Relaxed structures: GaSb/In0.375Ga0.625As0.4375Sb0.5625 on GaSb(001)

Each layer is strained to the substrate's lattice, and an alloy is one quasirandom cell.

Bulk In0.375Ga0.625As0.4375Sb0.5625, strained in its (001) plane (7 As, 10 Ga, 6 In and 9 Sb atoms), relaxed in r2SCAN+rVV10:
32
Lattice="8.6394 0 0 0 8.6394 0 0 0 12.0556" pbc="T T T"
In 0.042 0.106 0.565
Ga 4.277 0.138 0.608
Ga 4.388 4.202 0.692
Ga 8.564 4.213 0.662
As 6.491 4.234 2.006
Sb 6.395 0.04 2.123
Sb 2.141 4.267 2.19
Sb 2.238 0.052 2.297
In 6.442 6.319 3.588
Ga 2.196 6.443 3.723
In 6.547 2.283 3.751
Ga 2.097 2.2 3.853
Sb 0.045 6.46 5.23
As 0.064 2.207 5.257
Sb 4.265 2.282 5.354
Sb 4.274 6.338 5.35
In 8.563 0.106 6.833
In 4.41 0.004 6.916
In 0.019 4.241 6.933
Ga 4.301 4.29 7.017
As 2.251 4.273 8.413
As 6.387 4.291 8.384
Sb 2.146 0.031 8.518
As 6.504 0.046 8.493
Ga 6.454 6.455 9.7
Ga 6.447 2.207 9.837
Ga 2.185 6.33 9.775
Ga 2.191 2.297 9.92
As 8.627 2.302 11.158
Sb 8.625 6.348 11.184
As 4.327 2.202 11.263
Sb 4.329 6.462 11.294

A superlattice of the two layers (9 As, 39 Ga, 9 In and 39 Sb atoms), relaxed in r2SCAN:
96
Lattice="8.6394 0 0 0 8.6394 0 0 0 36.4123" pbc="T T T"
Ga 0.028 0.083 0.729
Ga 0.055 4.244 0.755
Ga 4.314 8.63 0.811
Ga 4.291 4.329 0.886
Sb 2.15 0.007 2.32
Sb 6.508 0.014 2.278
Sb 6.52 4.312 2.29
Sb 2.138 4.311 2.377
Ga 6.489 2.161 3.824
Ga 6.513 6.485 3.804
Ga 2.16 2.144 3.869
Ga 2.135 6.493 3.851
Sb 4.334 6.482 5.326
Sb 4.335 2.157 5.359
Sb 8.632 2.155 5.368
Sb 8.632 6.485 5.377
Ga 8.634 0.002 6.888
Ga 4.326 4.326 6.87
Ga 8.636 4.317 6.885
Ga 4.327 8.633 6.871
Sb 2.161 -0.001 8.391
Sb 6.478 0 8.401
Sb 2.163 4.322 8.397
Sb 6.478 4.321 8.408
Ga 2.158 2.157 9.918
Ga 6.479 2.154 9.923
Ga 2.156 6.484 9.917
Ga 6.481 6.487 9.922
Sb 4.318 2.147 11.434
Sb 4.318 6.492 11.43
Sb 8.638 6.485 11.445
Sb 8.638 2.153 11.45
Ga 4.325 4.321 12.92
Ga 8.63 4.322 12.961
Ga 0.001 8.635 12.986
Ga 4.314 8.637 12.973
Sb 2.18 4.323 14.436
Sb 6.452 4.322 14.47
Sb 2.163 8.633 14.512
Sb 6.47 8.635 14.502
Ga 2.171 2.194 15.98
Ga 6.458 2.17 16.005
Ga 2.187 6.44 16.001
Ga 6.442 6.466 16.019
Sb 0.006 2.24 17.474
Sb 4.3 2.174 17.54
Sb 0.003 6.386 17.464
Sb 4.302 6.468 17.591
Ga 4.262 0.029 19.072
Ga 4.364 4.294 19.123
Ga 8.588 4.32 19.079
In 0.045 8.627 19.08
As 6.494 4.286 20.409
Sb 6.376 0.007 20.585
Sb 2.136 4.307 20.637
Sb 2.246 0.016 20.776
In 6.541 2.303 22.139
In 6.435 6.309 22.067
Ga 2.197 6.436 22.213
Ga 2.087 2.208 22.269
As 0.05 2.215 23.667
Sb 0.039 6.463 23.692
Sb 4.264 2.294 23.759
Sb 4.274 6.333 23.82
In 4.41 0.024 25.337
In 8.561 0.123 25.263
In 0.014 4.235 25.364
Ga 4.3 4.276 25.452
As 2.25 4.269 26.834
As 6.383 4.281 26.807
Sb 2.147 0.034 26.942
As 6.5 0.053 26.914
Ga 6.449 6.452 28.105
Ga 2.187 6.325 28.197
Ga 6.444 2.207 28.257
Ga 2.191 2.3 28.334
As 8.624 2.315 29.558
Sb 8.617 6.336 29.587
As 4.328 2.208 29.676
Sb 4.334 6.46 29.713
In 0.043 0.109 30.981
Ga 4.276 0.145 31.066
Ga 8.553 4.208 31.133
Ga 4.401 4.198 31.169
Sb 6.415 0.049 32.548
As 6.496 4.224 32.511
Sb 2.14 4.257 32.642
Sb 2.216 0.059 32.718
In 6.472 6.354 34.034
Ga 2.181 6.454 34.124
In 6.572 2.239 34.234
Ga 2.082 2.186 34.295
Sb 4.26 6.443 35.73
Sb 0.074 6.468 35.69
As 0.09 2.176 35.767
Sb 4.25 2.194 35.789
